Relaxed structures: I4/mmm Ba4Sb2O(101) on R-3 ZnPtF6(01-12)

2 cells of Ba4Sb2O(101) on 4 of ZnPtF6(01-12), with [010] along [01-1-1]; the film is strained by +3.0% and +2.5% in the plane and −1.3% along its normal. The learned potential PET-MAD placed the film on the substrate, for up to three pairs of terminations. DFT then relaxed up to 6 Å on each side of the interface, with the rest of the substrate held and the rest of the film rigid, and the same atoms of each slab alone.

The strained slab of I4/mmm Ba4Sb2O(101) alone (40 Ba, 10 O and 20 Sb atoms), relaxed in r2SCAN+rVV10:
70
Lattice="0 5.3852 0 -19.5384 0 0 0 0 38.4" pbc="T T F"
Ba -0.696 2.647 7.488
Ba -10.465 5.34 7.488
Sb -3.863 2.65 8.301
Sb -13.632 5.342 8.302
Ba -15.949 2.651 8.444
Ba -6.18 5.343 8.444
Sb -8.925 2.648 9.109
Sb -18.694 5.34 9.109
Ba -12.28 2.648 10.375
Ba -2.511 5.341 10.375
O -15.901 2.65 11.017
O -6.131 5.342 11.017
Ba -5.846 2.651 11.085
Ba -15.616 5.343 11.085
Ba -18.465 2.654 11.855
Ba -8.696 5.346 11.855
Sb -2.566 2.647 12.86
Sb -12.336 5.34 12.86
Ba -14.801 2.651 13.571
Ba -5.032 5.343 13.571
Sb -7.493 2.648 14.279
Sb -17.262 5.341 14.279
Ba -10.95 2.682 15.2
Ba -1.181 5.374 15.2
O -14.044 2.643 16.059
Ba -4.281 2.648 16.062
Ba -14.05 5.341 16.062
O -4.275 5.336 16.059
Ba -17.154 2.614 16.925
Ba -7.385 5.307 16.925
Sb -1.069 2.647 17.843
Sb -10.839 5.34 17.843
Ba -13.304 2.651 18.553
Ba -3.535 5.343 18.553
Sb -5.996 2.648 19.261
Sb -15.765 5.341 19.261
Ba -9.453 2.682 20.182
Ba -19.222 5.374 20.182
O -12.547 2.643 21.042
Ba -2.784 2.648 21.045
Ba -12.553 5.341 21.045
O -2.778 5.336 21.042
Ba -15.657 2.614 21.907
Ba -5.888 5.307 21.907
Sb -19.111 2.647 22.825
Sb -9.342 5.34 22.825
Ba -11.807 2.651 23.536
Ba -2.038 5.343 23.536
Sb -4.499 2.648 24.244
Sb -14.269 5.341 24.244
Ba -7.956 2.682 25.165
Ba -17.725 5.374 25.165
O -11.05 2.643 26.024
Ba -1.287 2.648 26.027
Ba -11.056 5.341 26.027
O -1.281 5.336 26.024
Ba -14.098 2.654 26.874
Ba -4.329 5.347 26.874
Sb -17.623 2.658 27.807
Sb -7.854 5.351 27.807
Ba -10.571 2.65 28.596
Ba -0.802 5.343 28.596
Sb -2.989 2.648 29.131
Sb -12.758 5.341 29.131
Ba -6.708 2.657 29.759
Ba -16.477 5.35 29.759
O -8.978 2.669 30.678
O -18.747 5.361 30.678
Ba -19.414 2.649 30.907
Ba -9.645 5.342 30.907

The strained slab of I4/mmm Ba4Sb2O(101) alone (40 Ba, 10 O and 20 Sb atoms), relaxed in r2SCAN+rVV10:
70
Lattice="0 5.3852 0 -19.5384 0 0 0 0 38.4" pbc="T T F"
Ba -19.508 0.424 7.482
Ba -9.739 3.325 7.482
O -9.044 0.292 7.733
O -18.812 3.458 7.735
Ba -6.784 0.477 8.722
Ba -16.552 3.278 8.724
Sb -3.115 0.482 9.284
Sb -12.885 3.266 9.285
Ba -10.669 0.581 9.822
Ba -0.899 3.165 9.823
Sb -17.75 0.582 10.632
Sb -7.981 3.178 10.629
Ba -14.205 0.547 11.545
Ba -4.437 3.21 11.545
O -11.185 0.53 12.384
Ba -1.41 0.526 12.387
Ba -11.179 3.219 12.387
O -1.416 3.223 12.384
Ba -8.076 0.56 13.25
Ba -17.845 3.252 13.25
Sb -4.622 0.526 14.168
Sb -14.391 3.219 14.168
Ba -11.925 0.523 14.879
Ba -2.156 3.216 14.879
Sb -19.233 0.526 15.587
Sb -9.464 3.218 15.587
Ba -15.777 0.492 16.508
Ba -6.007 3.185 16.508
O -12.682 0.53 17.367
Ba -2.907 0.526 17.37
Ba -12.676 3.219 17.37
O -2.913 3.223 17.367
Ba -9.572 0.56 18.233
Ba -19.342 3.252 18.233
Sb -6.118 0.526 19.151
Sb -15.888 3.219 19.151
Ba -13.422 0.523 19.861
Ba -3.653 3.216 19.861
Sb -1.192 0.526 20.569
Sb -10.961 3.218 20.569
Ba -17.273 0.492 21.49
Ba -7.504 3.185 21.49
O -14.179 0.53 22.349
O -4.41 3.223 22.349
Ba -4.404 0.526 22.352
Ba -14.173 3.219 22.352
Ba -11.069 0.56 23.215
Ba -1.3 3.252 23.215
Sb -7.615 0.526 24.133
Sb -17.384 3.219 24.133
Ba -14.919 0.523 24.844
Ba -5.15 3.216 24.844
Sb -2.689 0.526 25.552
Sb -12.458 3.218 25.552
Ba -18.599 0.525 26.565
Ba -8.83 3.218 26.565
Ba -5.97 0.527 27.314
Ba -15.739 3.22 27.314
O -16.043 0.526 27.407
O -6.274 3.219 27.407
Ba -12.376 0.525 28.005
Ba -2.607 3.218 28.005
Sb -9.051 0.526 29.304
Sb -18.82 3.218 29.304
Ba -16.048 0.523 29.979
Ba -6.278 3.216 29.979
Sb -4 0.528 30.087
Sb -13.77 3.22 30.087
Ba -0.851 0.524 30.925
Ba -10.62 3.216 30.925
